Relaxed point defects in GeSn3O8 (P2)

Each is one defect in a periodic cell, named by the atoms that it adds and removes. Nearby atoms may have rearranged, and its site needn't be the most stable one. Unless it was free, the lattice is the bulk crystal's, which may come from another functional.

One O vacancy (Ge8O63Sn24, charge +1, atomic moments summing to 0.7 μB), loosely relaxed in r2SCAN:
95
Lattice="9.2684 -5.6379 -0.0762 -9.2684 -5.6379 0.0762 0.138 -5.6379 -10.2433" pbc="T T T"
Ge 4.755 -10.366 -10.28
Sn -2.176 -13.174 -10.213
O 5.913 -9.127 -9.456
O 1.292 -14.787 -9.42
O -3.426 -11.8 -9.353
O 5.784 -11.796 -9.428
O 1.308 -9.187 -9.449
O -3.325 -9.131 -9.403
O 1.17 -6.194 -9.404
O 3.646 -10.685 -8.716
O 8.341 -10.656 -8.742
O -0.821 -10.645 -8.699
O -5.546 -10.652 -8.634
O -1.147 -7.866 -8.552
O 3.47 -7.856 -8.555
O -1.14 -13.501 -8.515
O 3.485 -13.513 -8.531
Sn 0.111 -12.189 -7.663
Sn 4.723 -12.168 -7.706
Sn 7.055 -9.453 -7.735
Sn -2.205 -9.435 -7.675
Sn 2.429 -9.43 -7.685
Sn 0.091 -6.531 -7.68
Sn -4.53 -12.166 -7.649
Sn -6.845 -9.468 -7.614
O 1.391 -13.494 -6.856
O 1.365 -7.848 -6.854
O 6.018 -7.84 -6.912
O 5.731 -10.629 -6.753
O -3.244 -7.836 -6.827
O 1.133 -10.652 -6.716
O -3.503 -10.635 -6.677
O 1.115 -5.012 -6.693
O -0.97 -11.803 -5.981
O 3.659 -11.809 -5.989
O 3.545 -9.115 -5.969
O 8.181 -9.12 -6.007
O -0.977 -6.166 -5.955
O 3.664 -6.164 -6.01
O -5.712 -9.119 -5.897
O -1.078 -9.124 -5.949
Ge 4.69 -10.37 -5.165
Sn 7.009 -7.506 -5.195
Ge -4.557 -10.36 -5.09
Ge 0.069 -10.362 -5.121
Sn -6.878 -7.526 -5.056
Sn -2.246 -7.524 -5.099
Sn 2.381 -7.502 -5.14
Ge 0.063 -4.731 -5.108
O 5.836 -9.107 -4.375
O 1.106 -11.81 -4.286
O -3.408 -9.117 -4.267
O 1.222 -9.121 -4.321
O 1.104 -6.163 -4.262
O 5.739 -6.161 -4.327
O 1.219 -3.483 -4.297
O -3.519 -6.161 -4.247
O 3.662 -10.638 -3.572
O 3.642 -4.994 -3.588
O -0.981 -10.636 -3.546
O 8.013 -7.835 -3.481
O -0.979 -4.989 -3.501
O -1.229 -7.84 -3.381
O 3.39 -7.842 -3.428
O -5.872 -7.842 -3.339
Sn 0.028 -12.171 -2.569
Sn 2.343 -9.453 -2.602
Sn 4.655 -6.511 -2.612
Sn -2.336 -3.78 -2.589
Sn 2.353 -3.802 -2.573
Sn -2.279 -9.444 -2.538
Sn -4.585 -6.532 -2.528
Sn 0.041 -6.532 -2.54
O 5.901 -7.842 -1.776
O 1.299 -7.867 -1.726
O -3.312 -7.839 -1.69
O 1.278 -2.227 -1.718
O 1.061 -10.658 -1.583
O 5.682 -5.001 -1.615
O -3.543 -5.022 -1.538
O 1.061 -5.007 -1.524
O 3.49 -9.142 -0.863
O 3.583 -6.172 -0.885
O 8.217 -6.168 -0.929
O 3.484 -3.478 -0.855
O -1.208 -3.418 -0.87
O -1.153 -9.128 -0.81
O -5.646 -6.183 -0.801
O -0.914 -6.207 -0.73
Ge -0.093 -4.573 -0.082
Ge -0.007 -10.385 -0.007
Sn 2.36 -7.585 -0.023
Ge -4.617 -4.747 0.035
Sn 2.328 -1.877 -0.027
Sn -2.359 -1.839 0.013

One Ge vacancy (Ge7O64Sn24, charge -4), loosely relaxed in r2SCAN:
95
Lattice="9.2684 -5.6379 -0.0762 -9.2684 -5.6379 0.0762 0.138 -5.6379 -10.2433" pbc="T T T"
Ge 4.741 -10.367 -10.276
Sn 2.43 -7.455 -10.258
Sn 2.458 -13.212 -10.219
O 5.726 -11.839 -9.479
O 5.889 -9.128 -9.466
O -3.402 -11.813 -9.364
O 1.196 -11.765 -9.419
O -3.307 -9.128 -9.412
O 1.291 -9.12 -9.438
O 1.327 -14.554 -9.293
O 1.363 -6.191 -9.242
O -0.896 -10.642 -8.654
O 3.699 -10.628 -8.679
O 8.098 -10.8 -8.611
O -5.464 -10.614 -8.603
O 3.528 -7.88 -8.56
O -1.223 -13.451 -8.489
O 3.558 -13.475 -8.508
O -1.14 -7.883 -8.529
Sn 0.099 -6.449 -7.765
Sn -4.506 -12.177 -7.661
Sn 0.131 -12.204 -7.73
Sn 4.751 -12.136 -7.706
Sn -6.866 -9.453 -7.665
Sn -2.202 -9.439 -7.69
Sn 2.4 -9.403 -7.715
Sn 7.067 -9.44 -7.736
O 5.993 -7.863 -6.859
O 1.372 -13.476 -6.816
O -3.246 -7.841 -6.824
O 1.343 -7.838 -6.85
O -3.491 -10.648 -6.662
O 1.127 -10.649 -6.731
O 5.731 -10.619 -6.718
O 1.133 -4.994 -6.659
O -0.976 -11.82 -6.012
O 3.664 -11.823 -5.981
O -1.092 -9.152 -5.954
O 3.534 -9.124 -5.975
O 8.188 -9.131 -5.976
O 3.676 -6.191 -6.007
O -5.724 -9.143 -5.897
O -0.924 -6.211 -5.918
Ge 4.703 -10.359 -5.161
Sn 7.049 -7.518 -5.172
Ge -4.565 -10.377 -5.085
Ge 0.07 -10.4 -5.143
Sn -6.895 -7.535 -5.053
Sn -2.235 -7.534 -5.117
Sn 2.358 -7.518 -5.149
Ge 0.068 -4.761 -5.102
O 1.063 -11.848 -4.326
O -3.407 -9.143 -4.273
O 1.218 -9.132 -4.346
O 5.873 -9.125 -4.346
O -3.524 -6.184 -4.263
O 5.731 -6.19 -4.314
O 1.23 -3.514 -4.292
O 1.115 -6.181 -4.233
O -0.994 -10.633 -3.586
O 3.675 -10.619 -3.604
O 3.63 -5.01 -3.584
O 3.414 -7.863 -3.463
O 8.063 -7.837 -3.472
O -0.989 -5.009 -3.514
O -1.233 -7.837 -3.431
O -5.884 -7.84 -3.346
Sn 2.339 -9.439 -2.585
Sn 4.644 -6.539 -2.585
Sn 2.341 -3.801 -2.556
Sn 0.04 -12.086 -2.479
Sn -2.264 -9.453 -2.505
Sn 0.007 -6.565 -2.516
Sn -4.613 -6.497 -2.539
Sn -2.262 -3.765 -2.53
O 5.879 -7.88 -1.762
O 1.36 -7.813 -1.756
O 1.309 -10.8 -1.71
O -3.42 -7.836 -1.738
O 1.28 -2.245 -1.717
O -3.562 -4.99 -1.565
O 1.034 -5.002 -1.592
O 5.6 -4.975 -1.643
O 8.045 -6.19 -1.077
O -1.188 -8.918 -0.953
O 3.517 -9.127 -0.857
O 3.54 -6.175 -0.882
O -5.589 -6.201 -0.767
O -1.058 -6.127 -0.827
O -1.152 -3.481 -0.807
O 3.445 -3.488 -0.833
Sn -2.319 -7.575 -0.027
Ge -4.605 -4.728 0.032
Ge 0 -4.718 -0.001
Sn -2.292 -1.817 0.014

One Ge vacancy (Ge7O64Sn24, charge -3, atomic moments summing to 0.8 μB), loosely relaxed in r2SCAN:
95
Lattice="9.2684 -5.6379 -0.0762 -9.2684 -5.6379 0.0762 0.138 -5.6379 -10.2433" pbc="T T T"
Ge 4.742 -10.367 -10.277
Sn 2.467 -13.198 -10.233
Sn -2.159 -7.464 -10.223
O 5.733 -11.837 -9.474
O 5.897 -9.126 -9.47
O -3.408 -11.807 -9.359
O 1.186 -11.793 -9.412
O -3.315 -9.123 -9.406
O 1.294 -9.126 -9.441
O 1.339 -14.619 -9.325
O 1.368 -6.187 -9.235
O -0.905 -10.641 -8.658
O 3.698 -10.629 -8.684
O 8.117 -10.793 -8.63
O -5.472 -10.617 -8.606
O 3.519 -7.873 -8.565
O -1.193 -13.47 -8.503
O 3.537 -13.476 -8.514
O -1.137 -7.883 -8.529
Sn -4.509 -12.176 -7.659
Sn 0.113 -12.183 -7.711
Sn 4.749 -12.138 -7.707
Sn -2.206 -9.434 -7.683
Sn 2.401 -9.405 -7.715
Sn 7.069 -9.446 -7.737
Sn 0.09 -6.456 -7.749
Sn -6.846 -9.464 -7.645
O 6.005 -7.857 -6.87
O 1.346 -7.833 -6.856
O 1.372 -13.48 -6.843
O -3.245 -7.835 -6.82
O -3.497 -10.644 -6.663
O 1.122 -10.64 -6.726
O 5.731 -10.618 -6.721
O 1.128 -4.99 -6.668
O -0.983 -11.811 -6
O 3.661 -11.82 -5.986
O 3.537 -9.12 -5.978
O 8.188 -9.125 -5.981
O 3.675 -6.187 -6.008
O -5.721 -9.136 -5.894
O -1.093 -9.143 -5.947
O -0.927 -6.205 -5.915
Ge 4.703 -10.358 -5.161
Sn 2.362 -7.52 -5.153
Sn 7.044 -7.52 -5.169
Ge -4.566 -10.378 -5.085
Ge 0.07 -10.387 -5.138
Sn -6.897 -7.53 -5.062
Sn -2.234 -7.53 -5.108
Ge 0.069 -4.749 -5.107
O 1.066 -11.842 -4.328
O -3.41 -9.136 -4.276
O 1.218 -9.125 -4.34
O 5.87 -9.121 -4.344
O -3.522 -6.182 -4.259
O 5.732 -6.186 -4.314
O 1.231 -3.505 -4.299
O 1.122 -6.173 -4.245
O -0.989 -10.627 -3.576
O 3.675 -10.618 -3.602
O 3.635 -5.007 -3.584
O 3.401 -7.857 -3.453
O 8.061 -7.832 -3.467
O -0.983 -5.002 -3.519
O -1.235 -7.842 -3.401
O -5.885 -7.835 -3.35
Sn 2.337 -9.446 -2.585
Sn 4.646 -6.54 -2.587
Sn 2.345 -3.797 -2.563
Sn 0.047 -12.093 -2.493
Sn -2.285 -9.464 -2.524
Sn -4.611 -6.5 -2.538
Sn 0.026 -6.544 -2.535
Sn -2.263 -3.767 -2.53
O 5.889 -7.873 -1.758
O 1.292 -10.794 -1.69
O -3.399 -7.838 -1.732
O 1.33 -7.833 -1.742
O 1.277 -2.245 -1.718
O -3.561 -4.991 -1.56
O 1.043 -5.002 -1.587
O 5.609 -4.979 -1.64
O 8.046 -6.186 -1.079
O 3.509 -9.124 -0.853
O -1.202 -8.981 -0.919
O 3.545 -6.171 -0.887
O -5.594 -6.198 -0.772
O -1.047 -6.155 -0.833
O -1.155 -3.489 -0.805
O 3.454 -3.486 -0.84
Sn -2.33 -7.558 -0.012
Ge -4.607 -4.726 0.031
Ge 0 -4.725 -0.001
Sn 2.3 -1.828 -0.025

One Sn vacancy (Ge8O64Sn23, charge -4), loosely relaxed in r2SCAN:
95
Lattice="9.2684 -5.6379 -0.0762 -9.2684 -5.6379 0.0762 0.138 -5.6379 -10.2433" pbc="T T T"
Ge 4.745 -10.402 -10.267
Ge -4.489 -10.371 -10.191
Ge 0.162 -10.382 -10.228
Sn -2.133 -7.498 -10.199
Sn 2.465 -7.488 -10.249
Sn 2.442 -13.336 -10.104
O 1.14 -14.724 -9.526
O 5.909 -9.133 -9.489
O 1.122 -6.203 -9.455
O -3.4 -11.828 -9.397
O 1.186 -11.804 -9.411
O 5.84 -11.793 -9.431
O -3.259 -9.122 -9.413
O 1.31 -9.122 -9.436
O 8.301 -10.636 -8.765
O -5.517 -10.65 -8.748
O -0.893 -10.63 -8.65
O 3.732 -10.604 -8.676
O -1.215 -13.463 -8.513
O 3.562 -13.494 -8.533
O -1.101 -7.805 -8.486
O 3.474 -7.832 -8.542
Sn 0.125 -12.2 -7.69
Sn 4.719 -12.2 -7.715
Sn -4.582 -12.036 -7.676
Sn -2.185 -9.414 -7.657
Sn 2.421 -9.419 -7.702
Sn 7.028 -9.414 -7.747
Sn 0.158 -6.398 -7.652
O 1.28 -13.494 -6.869
O 1.368 -7.833 -6.861
O 5.944 -7.806 -6.917
O 5.737 -10.63 -6.754
O -3.21 -7.826 -6.815
O 1.11 -10.604 -6.726
O -3.456 -10.637 -6.639
O 1.094 -5.012 -6.58
O -0.995 -11.793 -5.973
O 3.659 -11.805 -5.992
O 3.533 -9.123 -5.967
O 8.103 -9.12 -5.991
O -1.066 -9.133 -5.915
O -1.025 -6.189 -5.931
O 3.725 -6.204 -5.948
O -5.566 -9.088 -5.8
Ge 4.682 -10.381 -5.176
Sn -6.865 -7.698 -5.224
Sn 2.378 -7.487 -5.156
Sn 6.975 -7.496 -5.204
Ge 0.097 -10.401 -5.135
Ge -4.579 -10.345 -5.069
Sn -2.239 -7.543 -5.082
Ge 0.064 -4.732 -5.138
O 1.125 -11.849 -4.329
O 1.234 -9.128 -4.317
O 5.839 -9.126 -4.347
O 5.753 -6.154 -4.26
O 1.182 -3.495 -4.261
O -3.364 -9.133 -4.23
O -3.529 -6.18 -4.249
O 1.107 -6.207 -4.227
O 3.657 -10.617 -3.579
O -0.964 -10.642 -3.548
O 3.424 -7.852 -3.458
O 8.016 -7.835 -3.484
O -0.988 -5.01 -3.519
O 3.64 -5.01 -3.525
O -1.217 -7.85 -3.363
O -5.927 -7.82 -3.363
Sn 0.067 -12.174 -2.607
Sn 2.359 -9.413 -2.583
Sn -4.621 -6.538 -2.557
Sn 4.638 -6.538 -2.552
Sn 2.348 -3.776 -2.577
Sn -2.282 -9.469 -2.542
Sn 0.058 -6.537 -2.528
Sn -2.282 -3.791 -2.542
O 5.958 -7.835 -1.752
O -3.347 -7.851 -1.721
O 1.364 -7.819 -1.722
O 1.282 -2.214 -1.704
O 1.066 -10.646 -1.635
O -3.574 -5.012 -1.566
O 1.048 -4.978 -1.582
O 5.669 -5.005 -1.611
O 8.222 -6.155 -0.974
O -1.199 -9.133 -0.854
O 3.524 -9.133 -0.9
O -5.67 -6.207 -0.857
O -1.033 -6.181 -0.834
O 3.58 -6.212 -0.831
O -1.133 -3.487 -0.814
O 3.471 -3.49 -0.843
Ge 0.018 -10.344 -0.015
Sn -2.324 -7.544 -0.003

One Sn vacancy (Ge8O64Sn23, charge -3, atomic moments summing to 0.8 μB), loosely relaxed in r2SCAN:
95
Lattice="9.2684 -5.6379 -0.0762 -9.2684 -5.6379 0.0762 0.138 -5.6379 -10.2433" pbc="T T T"
Ge 4.738 -10.4 -10.258
Sn 2.462 -7.488 -10.252
Ge -4.489 -10.376 -10.186
Ge 0.158 -10.372 -10.242
Sn -2.128 -7.495 -10.2
Sn 2.396 -13.335 -10.144
O 1.134 -14.728 -9.532
O 5.911 -9.143 -9.481
O 1.12 -6.202 -9.458
O -3.397 -11.824 -9.393
O 1.185 -11.803 -9.422
O 5.8 -11.829 -9.417
O -3.305 -9.086 -9.392
O 1.309 -9.124 -9.437
O 8.289 -10.644 -8.771
O -5.513 -10.624 -8.731
O -0.901 -10.621 -8.665
O 3.725 -10.621 -8.664
O -1.199 -13.466 -8.516
O -1.108 -7.803 -8.483
O 3.476 -7.829 -8.546
O 3.394 -13.476 -8.399
Sn 0.115 -12.178 -7.718
Sn 4.73 -12.177 -7.686
Sn -4.586 -12.031 -7.674
Sn -2.192 -9.413 -7.661
Sn 2.422 -9.407 -7.703
Sn 7.036 -9.413 -7.745
Sn 0.161 -6.393 -7.654
O 1.453 -13.478 -7.009
O 1.368 -7.828 -6.857
O 5.952 -7.803 -6.92
O -3.224 -7.828 -6.813
O 1.117 -10.621 -6.739
O 5.745 -10.62 -6.738
O -3.445 -10.644 -6.632
O 1.084 -4.981 -6.598
O -0.956 -11.83 -5.986
O 3.659 -11.803 -5.981
O 3.534 -9.124 -5.967
O 8.146 -9.086 -6.01
O -1.068 -9.144 -5.923
O -1.026 -6.186 -5.935
O 3.724 -6.202 -5.945
O -5.556 -9.088 -5.797
Ge 4.685 -10.372 -5.162
Sn -6.823 -7.699 -5.186
Sn 2.383 -7.489 -5.151
Sn 6.971 -7.494 -5.201
Ge -4.575 -10.353 -5.062
Ge 0.105 -10.401 -5.144
Sn -2.238 -7.546 -5.08
Ge 0.062 -4.737 -5.14
O 1.134 -11.878 -4.361
O 1.242 -9.14 -4.325
O 5.849 -9.124 -4.349
O 5.752 -6.153 -4.254
O 1.191 -3.48 -4.286
O -3.362 -9.139 -4.228
O -3.528 -6.18 -4.245
O 1.107 -6.2 -4.237
O -0.956 -10.654 -3.565
O 3.661 -10.619 -3.571
O 3.427 -7.858 -3.453
O 8.017 -7.835 -3.488
O -0.987 -4.998 -3.528
O 3.639 -5.016 -3.516
O -1.218 -7.858 -3.367
O -5.912 -7.823 -3.338
Sn 0.072 -12.182 -2.617
Sn 2.36 -9.417 -2.58
Sn 2.347 -3.78 -2.576
Sn -2.281 -9.483 -2.541
Sn -4.61 -6.534 -2.542
Sn 0.047 -6.533 -2.542
Sn 4.633 -6.544 -2.542
Sn -2.282 -3.785 -2.54
O -3.345 -7.859 -1.718
O 1.349 -7.822 -1.749
O 5.956 -7.835 -1.747
O 1.28 -2.22 -1.708
O 1.066 -10.655 -1.645
O -3.577 -4.999 -1.555
O 1.045 -4.981 -1.59
O 5.661 -5.016 -1.595
O 8.223 -6.154 -0.98
O -1.202 -9.139 -0.856
O 3.515 -9.117 -0.874
O -5.67 -6.201 -0.849
O -1.034 -6.18 -0.839
O 3.572 -6.239 -0.8
O -1.144 -3.486 -0.81
O 3.464 -3.501 -0.835
Ge 0.012 -10.353 -0.023
Sn -2.324 -7.546 -0.005

One interstitial O atom (Ge8O65Sn24, charge -2), loosely relaxed in r2SCAN:
97
Lattice="9.2684 -5.6379 -0.0762 -9.2684 -5.6379 0.0762 0.138 -5.6379 -10.2433" pbc="T T T"
Ge 0.056 -16.003 -10.213
Ge -4.513 -10.387 -10.2
Sn 2.413 -7.529 -10.245
O 5.884 -9.132 -9.473
O 1.237 -14.759 -9.382
O 1.171 -11.842 -9.435
O 5.784 -11.832 -9.445
O -3.363 -9.135 -9.389
O 1.279 -9.148 -9.428
O 1.129 -6.194 -9.371
O -3.469 -11.806 -9.317
O 3.697 -10.655 -8.689
O -0.919 -10.637 -8.719
O 8.297 -10.643 -8.717
O -1.196 -13.48 -8.56
O 3.473 -13.504 -8.595
O -5.603 -10.656 -8.627
O -1.188 -7.859 -8.511
O 3.453 -7.855 -8.547
Sn 0.089 -12.181 -7.715
Sn 4.694 -12.18 -7.711
Sn -2.232 -9.486 -7.672
Sn 2.404 -9.442 -7.705
Sn 7.029 -9.389 -7.741
Sn 0.065 -6.53 -7.665
Sn -4.566 -12.166 -7.616
Sn -6.854 -9.41 -7.593
O 1.419 -13.428 -6.866
O 1.351 -7.846 -6.857
O 5.995 -7.826 -6.867
O 1.078 -10.627 -6.753
O 5.757 -10.636 -6.775
O -3.283 -7.84 -6.833
O -3.65 -10.559 -6.701
O 1.096 -4.991 -6.703
O -1.289 -11.587 -6.276
O 3.649 -11.763 -5.958
O 3.559 -9.104 -6
O 8.239 -9.06 -6.048
O -1.098 -9.046 -5.978
O 3.611 -6.174 -5.994
O -1.005 -6.142 -5.959
O -5.773 -9.091 -5.865
Ge -0.046 -10.377 -5.207
Ge 4.783 -10.303 -5.188
Sn 7.145 -7.43 -5.18
Ge -4.623 -10.346 -5.082
Sn -2.282 -7.514 -5.111
Sn 2.359 -7.549 -5.137
Ge 0.064 -4.712 -5.117
Sn -6.972 -7.384 -4.941
O 0.43 -12.172 -4.762
O 6.004 -9.072 -4.452
O 1.209 -9.217 -4.385
O -3.385 -9.164 -4.306
O -3.525 -6.179 -4.261
O 1.072 -6.195 -4.303
O 5.721 -6.176 -4.343
O 1.216 -3.49 -4.277
O 3.615 -5.056 -3.585
O -0.986 -10.607 -3.543
O 4.061 -10.302 -3.497
O -0.987 -4.993 -3.538
O -5.713 -8.045 -3.42
O -1.251 -7.857 -3.407
O 3.318 -7.849 -3.417
O 7.978 -7.791 -3.365
O 2.144 -11.651 -3.254
Sn 0.166 -12.129 -2.617
Sn 2.319 -9.618 -2.648
Sn 0.025 -6.555 -2.573
Sn 4.644 -6.572 -2.627
Sn -4.732 -6.495 -2.572
Sn -2.335 -3.811 -2.559
Sn 2.359 -3.824 -2.569
Sn -2.32 -9.441 -2.543
O 1.269 -7.917 -1.784
O 5.849 -7.909 -1.743
O -3.394 -7.831 -1.739
O 1.24 -2.312 -1.671
O 1.053 -5.043 -1.593
O 5.652 -5.028 -1.638
O 0.942 -10.566 -1.458
O -3.539 -5.082 -1.485
O 3.431 -9.199 -0.877
O -1.04 -6.208 -0.858
O 3.574 -6.215 -0.889
O 8.209 -6.195 -0.935
O -1.247 -9.12 -0.794
O -5.666 -6.222 -0.758
O -1.187 -3.52 -0.826
O 3.455 -3.523 -0.827
Sn 2.28 -7.594 -0.071
Sn -2.389 -7.501 -0.021
Ge 4.612 -4.771 -0.041
Ge -0.012 -4.749 -0.028
Sn -2.318 -1.898 0

One interstitial O atom (Ge8O65Sn24, charge -1, atomic moments summing to 0.9 μB), loosely relaxed in r2SCAN:
97
Lattice="9.2684 -5.6379 -0.0762 -9.2684 -5.6379 0.0762 0.138 -5.6379 -10.2433" pbc="T T T"
Sn 2.422 -7.522 -10.254
Ge 0.079 -15.998 -10.209
O 5.897 -9.132 -9.469
O 1.248 -14.753 -9.391
O -3.489 -11.818 -9.352
O 1.167 -11.832 -9.426
O 5.784 -11.823 -9.443
O -3.374 -9.13 -9.404
O 1.275 -9.138 -9.43
O 1.137 -6.187 -9.379
O -0.937 -10.645 -8.702
O 3.698 -10.646 -8.69
O 8.309 -10.644 -8.719
O 3.466 -13.496 -8.583
O -5.593 -10.651 -8.638
O 3.452 -7.847 -8.553
O -1.189 -13.487 -8.532
O -1.193 -7.851 -8.516
Sn 0.094 -12.178 -7.707
Sn 4.698 -12.172 -7.716
Sn -2.249 -9.459 -7.693
Sn 2.404 -9.434 -7.709
Sn 7.029 -9.413 -7.738
Sn 0.072 -6.531 -7.67
Sn -4.561 -12.162 -7.635
Sn -6.855 -9.422 -7.61
O 1.406 -13.451 -6.863
O 1.354 -7.843 -6.855
O 5.973 -7.847 -6.881
O 1.068 -10.609 -6.756
O 5.747 -10.641 -6.758
O -3.291 -7.843 -6.83
O -3.597 -10.594 -6.693
O 1.1 -4.991 -6.703
O -1.215 -11.678 -6.179
O 3.648 -11.781 -5.963
O -1.116 -9.065 -5.986
O 3.541 -9.119 -5.985
O 8.21 -9.081 -6.029
O -0.997 -6.154 -5.961
O 3.628 -6.17 -6.002
O -5.749 -9.106 -5.879
Ge -0.032 -10.336 -5.203
Ge 4.746 -10.329 -5.174
Sn 7.057 -7.478 -5.184
Ge -4.601 -10.36 -5.081
Sn -2.273 -7.521 -5.115
Sn 2.367 -7.532 -5.14
Ge 0.064 -4.716 -5.118
Sn -6.911 -7.468 -4.99
O 0.521 -12.11 -4.762
O 1.194 -9.177 -4.372
O 5.938 -9.094 -4.407
O -3.392 -9.156 -4.292
O -3.511 -6.179 -4.262
O 1.08 -6.183 -4.297
O 5.714 -6.178 -4.331
O 1.225 -3.483 -4.284
O 3.617 -5.039 -3.584
O -0.979 -10.617 -3.547
O 3.956 -10.418 -3.489
O -0.986 -4.991 -3.539
O 1.966 -11.647 -3.418
O -5.737 -7.982 -3.378
O -1.25 -7.857 -3.405
O 3.338 -7.861 -3.426
O 7.993 -7.806 -3.414
Sn 0.089 -12.145 -2.57
Sn 2.301 -9.571 -2.636
Sn 4.634 -6.562 -2.614
Sn 0.023 -6.545 -2.572
Sn 2.357 -3.818 -2.562
Sn -2.303 -9.45 -2.538
Sn -4.615 -6.524 -2.547
Sn -2.313 -3.804 -2.55
O 1.272 -7.898 -1.774
O 5.872 -7.888 -1.759
O -3.358 -7.855 -1.708
O 1.249 -2.285 -1.684
O 1.047 -5.03 -1.589
O 5.656 -5.023 -1.635
O 0.963 -10.586 -1.472
O -3.53 -5.062 -1.494
O 3.435 -9.173 -0.881
O -1.041 -6.198 -0.851
O 3.57 -6.199 -0.885
O 8.197 -6.183 -0.926
O -1.218 -9.124 -0.793
O -5.696 -6.193 -0.821
O -1.18 -3.503 -0.82
O 3.462 -3.507 -0.83
Sn 2.285 -7.573 -0.059
Sn -2.356 -7.51 0.005
Ge 4.617 -4.756 -0.039
Ge -4.661 -4.741 0.024
Ge -0.015 -4.742 -0.017
Sn -2.333 -1.889 0.002

One interstitial Ge atom (Ge9O64Sn24, charge +4), loosely relaxed in r2SCAN:
97
Lattice="9.2684 -5.6379 -0.0762 -9.2684 -5.6379 0.0762 0.138 -5.6379 -10.2433" pbc="T T T"
Ge 4.746 -10.334 -10.255
Ge 0.156 -15.98 -10.238
Sn -2.186 -7.43 -10.199
O 1.285 -9.073 -9.478
O 5.891 -9.033 -9.515
O 1.294 -14.733 -9.419
O 1.209 -11.768 -9.446
O 5.832 -11.733 -9.398
O -3.362 -9.084 -9.441
O 1.15 -6.138 -9.392
O -3.434 -11.749 -9.345
O -0.872 -10.638 -8.693
O 8.35 -10.621 -8.709
O -5.54 -10.626 -8.627
O 3.788 -10.585 -8.616
O -1.149 -13.434 -8.534
O 3.443 -13.442 -8.527
O -1.212 -7.838 -8.493
O 3.435 -7.806 -8.544
Sn 7.03 -9.353 -7.9
Sn -2.252 -9.509 -7.762
Sn 2.355 -9.405 -7.78
Sn 0.176 -12.158 -7.726
Sn 4.77 -12.195 -7.726
Sn 0.061 -6.542 -7.698
Sn -4.534 -12.168 -7.648
Sn -6.82 -9.425 -7.648
O 6.036 -7.87 -6.852
O 1.325 -13.552 -6.805
O -3.301 -7.935 -6.82
O 1.297 -7.846 -6.836
O 1.202 -10.675 -6.709
O 5.86 -10.613 -6.674
O 1.142 -5.039 -6.721
O -3.489 -10.693 -6.627
O 3.505 -9.029 -6.057
O -0.875 -11.868 -5.988
O 3.692 -11.791 -6.008
O -1.052 -9.261 -6.022
O 3.627 -6.171 -6.017
O 8.136 -9.364 -5.934
O -5.743 -9.139 -5.883
O -1.112 -6.302 -5.879
Ge 4.354 -10.289 -5.173
Sn 7.019 -7.342 -5.179
Ge -4.627 -10.417 -5.073
Ge 0.132 -10.418 -5.136
Sn -2.248 -7.922 -5.107
Sn -6.852 -7.509 -5.062
Sn 2.355 -7.506 -5.148
Ge -2.249 -5.051 -5.103
Ge 0.416 -4.652 -5.116
O 5.908 -9.361 -4.428
O 1.146 -11.809 -4.268
O 1.246 -9.138 -4.326
O -3.384 -6.303 -4.328
O 1.079 -6.152 -4.277
O 5.647 -6.228 -4.295
O -3.442 -9.26 -4.188
O 1.266 -3.394 -4.229
O -1.007 -10.693 -3.581
O 3.631 -10.674 -3.567
O -1.09 -4.976 -3.609
O 3.571 -5.036 -3.576
O 3.446 -7.912 -3.481
O 8.006 -7.869 -3.509
O -1.198 -7.934 -3.389
O -5.794 -7.844 -3.373
Sn 0.038 -12.167 -2.561
Sn 2.325 -9.424 -2.561
Sn 0.001 -6.556 -2.559
Sn 4.595 -6.52 -2.558
Sn -4.556 -6.54 -2.513
Sn 2.416 -3.767 -2.505
Sn -2.246 -9.511 -2.447
Sn -2.257 -3.714 -2.384
O 1.328 -7.804 -1.758
O 5.923 -7.795 -1.751
O -3.286 -7.839 -1.715
O 0.981 -4.946 -1.669
O 1.336 -2.168 -1.742
O 1.043 -10.624 -1.582
O -3.58 -4.981 -1.577
O 5.643 -5.001 -1.59
O 3.477 -9.094 -0.866
O -1.062 -6.095 -0.887
O 8.207 -6.111 -0.939
O -1.135 -9.083 -0.769
O -5.646 -6.137 -0.818
O 3.561 -6.129 -0.839
O -1.12 -3.393 -0.769
O 3.486 -3.436 -0.807
Sn 2.317 -7.517 -0.021
Sn -2.311 -7.432 -0.007
Ge -4.654 -4.704 0.029
Ge 0.024 -4.696 -0.029
Sn 2.318 -1.8 -0.023
